Relaxed surfaces of CuNi2Sr2 (P-3m1)

Miller indices refer to the conventional cell with roughly a = 4.2 Å, c = 8.7 Å. A slab's termination, or an adsorbate's site, needn't be the most stable one. Unless it was free, the lattice is the bulk crystal's, which may come from another functional.

A (0001) slab (2 Cu, 4 Ni and 4 Sr atoms), relaxed in r2SCAN:
10
Lattice="4.1261 0 0 -2.063 3.5733 0 0 0 28.9677" pbc="T T F"
Sr 2.063 1.191 7.758
Ni 0 2.382 9.799
Cu 0 0 10.131
Ni 2.063 1.191 10.473
Sr 0 2.382 12.555
Sr 2.063 1.191 16.413
Ni 0 2.382 18.495
Cu 0 0 18.836
Ni 2.063 1.191 19.168
Sr 0 2.382 21.209
